Relaxed structures from a DFT study of interstitial H in amorphous In-Ga-Zn oxide (In:Ga:Zn = 4:2:3)

They can include metastable forms and reference structures, such as a clean host or a free molecule. Learned potentials proposed many of the starting structures, and made any amorphous part.

A periodic cell (Ga16HIn32O96Zn24, charge -1), relaxed in HSE06:
169
Lattice="12.8314 0 0 0 12.8314 0 0 0 12.8314" pbc="T T T"
O 4.878 2.721 0.132
O 0.769 12.234 0.244
Zn 7.384 9.574 0.281
In 6.83 1.805 0.39
O 12.39 4.492 0.409
O 5.503 10.368 0.376
O 2.234 9.371 0.458
O 9.799 12.527 0.53
Zn 4.122 8.999 0.597
Zn 0.612 1.323 0.72
O 8.784 2.673 0.721
O 6.286 5.675 0.772
Zn 8.345 6.209 0.763
O 2.101 2.385 0.93
In 1.745 4.397 1.032
O 1.957 6.496 1.032
In 3.765 1.103 1.192
O 7.828 7.987 1.236
O 11.792 7.129 1.422
O 5.815 0.454 1.537
Zn 5.305 4.131 1.503
In 10.436 1.532 1.605
Zn 11.364 9.101 1.667
In 1.662 10.913 1.681
O 7.822 10.792 1.84
O 9.075 5.202 2.215
O 4.669 7.899 2.233
O 3.522 11.774 2.207
In 11.283 5.137 2.275
Zn 6.403 7.08 2.293
In 5.81 11.322 2.304
O 6.663 3.025 2.389
O 3.605 4.503 2.405
Zn 3.471 6.414 2.363
O 12.585 1.264 2.486
O 0.332 9.389 2.59
In 9.596 11.642 2.559
Ga 8.496 3.373 2.697
In 0.785 7.344 2.711
O 10.727 3.214 2.858
O 0.528 5.18 2.988
Zn 8.106 8.987 2.96
H 0.188 1.926 3.052
O 10.022 9.542 3.072
O 3.913 1.517 3.312
O 8.903 1.502 3.354
Zn 5.899 1.473 3.519
O 0.991 11.827 3.483
O 6.156 9.684 3.726
Ga 12.091 12.59 3.653
O 7.649 7.161 3.856
O 2.6 7.32 3.949
Zn 3.398 3.249 3.973
O 10.809 6.265 4.022
Ga 8.999 5.946 4.124
In 4.386 8.596 4.199
O 5.561 12.345 4.218
In 3.385 12.394 4.227
O 1.49 2.763 4.29
O 8.718 4.107 4.462
O 8.579 11.711 4.476
Ga 0.667 4.362 4.606
In 0.545 10.077 4.645
O 3.026 10.162 4.793
O 0.142 7.892 4.884
In 10.459 2.701 4.959
Zn 9.966 10.071 5.04
O 11.586 11.225 5.015
Ga 8.309 0.642 5.068
O 12.218 1.064 5.097
O 6.906 1.971 5.241
O 5.333 7.129 5.291
In 6.759 10.911 5.378
O 11.958 3.99 5.534
Ga 1.1 1.549 5.644
O 4.071 3.732 5.723
O 2.176 0.095 5.822
Zn 5.014 5.364 5.888
In 11.272 7.003 5.898
Zn 7.649 3.639 6.003
O 1.52 5.184 6.025
In 1.778 7.209 5.98
O 9.755 1.097 6.116
O 9.125 6.61 6.077
O 8.209 9.407 6.074
In 7.17 7.487 6.201
Zn 11.233 12.643 6.414
O 11.014 8.969 6.614
Ga 3.35 9.957 6.632
O 5.194 10.353 6.607
O 6.796 5.19 6.728
O 1.036 10.208 6.688
O 7.323 12.636 6.662
Zn 6.059 1.483 6.91
O 3.344 8.13 6.912
O 9.395 3.531 7.022
O 1.275 2.483 7.262
O 4.49 0.567 7.437
In 2.85 4.036 7.412
In 12.512 3.982 7.539
Zn 1.681 12.028 7.539
Zn 9.391 5.393 7.562
Ga 12.567 9.317 7.648
O 11.403 5.814 7.707
Zn 9.418 9.461 7.667
O 0.562 7.691 7.758
O 10.059 11.513 7.842
O 4.343 5.505 7.895
O 12.592 12.639 7.905
Ga 8.388 12.217 8.111
O 6.14 7.832 8.243
O 3.164 10.864 8.217
Ga 4.352 7.313 8.299
In 5.235 11.567 8.331
O 6.504 2.634 8.517
O 11.695 2.378 8.571
In 9.622 2.454 8.712
O 1.289 4.837 8.733
In 6.291 4.732 8.761
O 7.223 10.999 8.795
Ga 3.798 1.287 8.979
Ga 0.325 1.283 9.124
O 2.136 0.475 9.23
O 8.342 5.197 9.162
O 11.861 9.87 9.248
Ga 11.514 11.693 9.2
O 8.441 0.839 9.251
In 0.062 6.476 9.292
O 8.987 8.565 9.291
O 3.594 3.062 9.374
O 3.287 7.689 9.743
In 6.941 9.168 9.827
Zn 3.196 9.614 9.843
O 5.214 0.46 9.933
Ga 6.835 1.474 10.046
O 5.073 10.326 10.206
Zn 1.918 3.79 10.266
O 12.604 12.708 10.446
In 8.909 6.652 10.45
O 0.728 2.381 10.624
O 11.941 5.188 10.592
O 9.983 2.881 10.719
O 5.474 5.145 10.656
O 1.697 10.389 10.672
O 10.28 11.619 10.671
In 10.233 9.512 10.89
In 1.808 12.344 11.143
O 0.69 7.433 11.204
O 7.129 7.511 11.171
O 7.134 2.826 11.307
Zn 4.423 3.71 11.372
O 10.522 7.56 11.352
In 11.888 3.257 11.453
O 8.209 10.107 11.495
O 7.026 0.208 11.728
In 2.642 6.82 11.652
In 5.273 11.836 11.679
Ga 8.734 3.551 11.841
O 2.652 4.713 11.805
Zn 8.632 12.011 11.79
Ga 5.862 6.43 11.917
Zn 0.719 9.364 11.949
O 9.062 5.303 12.091
O 3.521 12.81 12.218
In 11.976 6.423 12.291
O 4.425 7.453 12.316
In 11.593 12.18 12.294
O 11.712 9.95 12.627
O 11.695 1.57 12.744

A periodic cell (Ga16In32O96Zn24), relaxed in r2SCAN:
168
Lattice="12.8314 0 0 0 12.8314 0 0 0 12.8314" pbc="T T T"
O 4.802 2.737 0.135
Zn 7.281 9.533 0.196
O 5.43 10.334 0.307
O 0.755 12.217 0.275
In 6.783 1.826 0.353
O 12.329 4.449 0.507
O 2.216 9.263 0.477
O 9.713 12.429 0.518
Zn 4.111 8.936 0.572
O 8.723 2.8 0.688
O 6.366 5.629 0.738
Zn 8.4 6.299 0.65
O 1.935 6.445 1.048
In 1.698 4.319 1.101
Zn 0.382 1.143 1.187
In 3.696 1.129 1.214
O 1.871 2.252 1.177
O 7.825 8.005 1.191
O 11.765 7.171 1.401
O 5.786 0.452 1.504
In 10.234 1.525 1.518
Zn 5.291 4.152 1.475
Zn 11.353 9.16 1.619
In 1.705 10.894 1.636
O 7.633 10.687 1.788
O 9.118 5.338 2.154
Zn 6.417 7.049 2.246
O 4.675 7.847 2.209
O 3.55 11.746 2.194
O 11.757 0.288 2.319
In 11.285 5.12 2.318
In 5.681 11.282 2.28
O 6.684 3.052 2.366
O 3.608 4.462 2.423
Zn 3.465 6.374 2.356
In 9.238 11.716 2.473
Ga 8.464 3.607 2.559
O 0.325 9.474 2.579
In 0.775 7.378 2.673
O 10.517 3.143 2.889
Zn 8.079 8.995 2.936
O 10.021 9.731 2.946
O 0.517 5.169 3.009
O 8.746 0.922 3.055
O 3.951 1.513 3.33
Zn 5.951 1.422 3.442
O 1.232 11.932 3.515
O 6.101 9.662 3.735
O 7.638 7.216 3.822
O 2.585 7.315 3.927
Ga 12.451 12.745 3.918
Zn 3.518 3.251 4.039
O 10.812 6.286 4.041
Ga 8.994 6.028 4.145
In 4.366 8.558 4.187
O 5.582 12.329 4.216
In 3.388 12.41 4.252
O 1.639 2.819 4.41
O 8.639 4.167 4.39
O 8.645 11.537 4.537
Ga 0.738 4.376 4.632
In 0.649 10.086 4.622
O 0.135 7.918 4.842
O 2.998 10.14 4.812
O 11.697 11.357 4.928
Ga 8.316 0.544 4.966
In 10.47 2.842 5.047
Zn 10.075 10.15 4.95
O 6.961 1.938 5.142
O 12.357 1.241 5.189
O 5.309 7.087 5.293
In 6.732 10.866 5.391
O 11.995 4.124 5.567
Ga 1.248 1.645 5.77
O 4.17 3.664 5.822
O 2.206 0.111 5.9
O 9.813 1.069 5.865
Zn 7.572 3.623 5.921
Zn 5.018 5.345 5.904
In 11.292 7.028 5.948
O 1.601 5.2 6.044
In 1.76 7.23 5.981
O 9.118 6.643 6.062
O 8.106 9.368 6.12
In 7.12 7.499 6.244
Zn 11.246 12.71 6.432
O 10.965 9.088 6.488
O 5.168 10.35 6.641
O 7.353 12.648 6.606
O 6.839 5.191 6.749
Ga 3.335 9.956 6.663
O 1.026 10.242 6.689
Zn 6.062 1.48 6.822
O 9.364 3.488 6.92
O 3.315 8.129 6.952
O 4.504 0.593 7.427
O 1.293 2.53 7.409
In 2.873 4.09 7.484
Zn 9.289 5.358 7.472
In 12.52 4.076 7.606
Ga 12.509 9.385 7.59
Zn 9.367 9.516 7.599
Zn 1.683 12.034 7.595
O 0.359 7.679 7.659
O 11.27 5.822 7.793
O 10.071 11.574 7.802
O 4.372 5.53 7.916
O 12.591 12.682 7.895
Ga 8.389 12.266 8.091
O 6.121 7.819 8.275
O 3.143 10.86 8.253
Ga 4.324 7.329 8.353
In 5.22 11.588 8.352
O 11.652 2.429 8.539
O 6.496 2.607 8.469
O 1.283 4.994 8.739
In 9.571 2.614 8.771
In 6.268 4.684 8.768
O 7.237 11.052 8.814
Ga 3.787 1.325 8.966
Ga 0.331 1.353 9.071
O 2.135 0.484 9.21
O 8.462 0.889 9.227
O 8.405 4.986 9.174
O 8.97 8.56 9.207
O 11.853 9.921 9.208
Ga 11.495 11.756 9.204
O 3.57 3.095 9.418
In 12.718 6.599 9.361
O 3.254 7.719 9.784
In 6.939 9.172 9.81
O 5.189 0.485 9.943
Zn 3.174 9.647 9.897
Ga 6.834 1.473 10.022
O 5.075 10.327 10.202
Zn 1.788 3.915 10.275
In 8.963 6.629 10.296
O 12.551 12.766 10.453
O 0.767 2.364 10.612
O 5.441 5.108 10.647
O 12.145 5.062 10.667
O 1.701 10.465 10.733
O 10.256 11.607 10.665
O 9.995 2.846 10.789
In 10.274 9.473 10.816
O 10.805 7.456 10.888
O 7.188 7.437 11.117
O 0.695 7.452 11.237
In 1.751 12.462 11.167
O 7.121 2.858 11.276
Zn 4.34 3.676 11.332
In 11.921 3.166 11.533
O 8.232 10.031 11.466
O 7.034 0.214 11.7
In 2.628 6.787 11.688
In 5.226 11.868 11.676
Zn 8.593 11.956 11.7
Ga 8.714 3.637 11.789
O 2.604 4.659 11.867
Ga 5.895 6.383 11.885
Zn 0.725 9.361 11.934
O 9.19 5.378 12.029
O 3.487 0.032 12.236
In 11.977 6.37 12.305
O 4.453 7.384 12.32
In 11.573 12.167 12.324
O 11.681 9.906 12.575
O 11.684 1.542 12.825
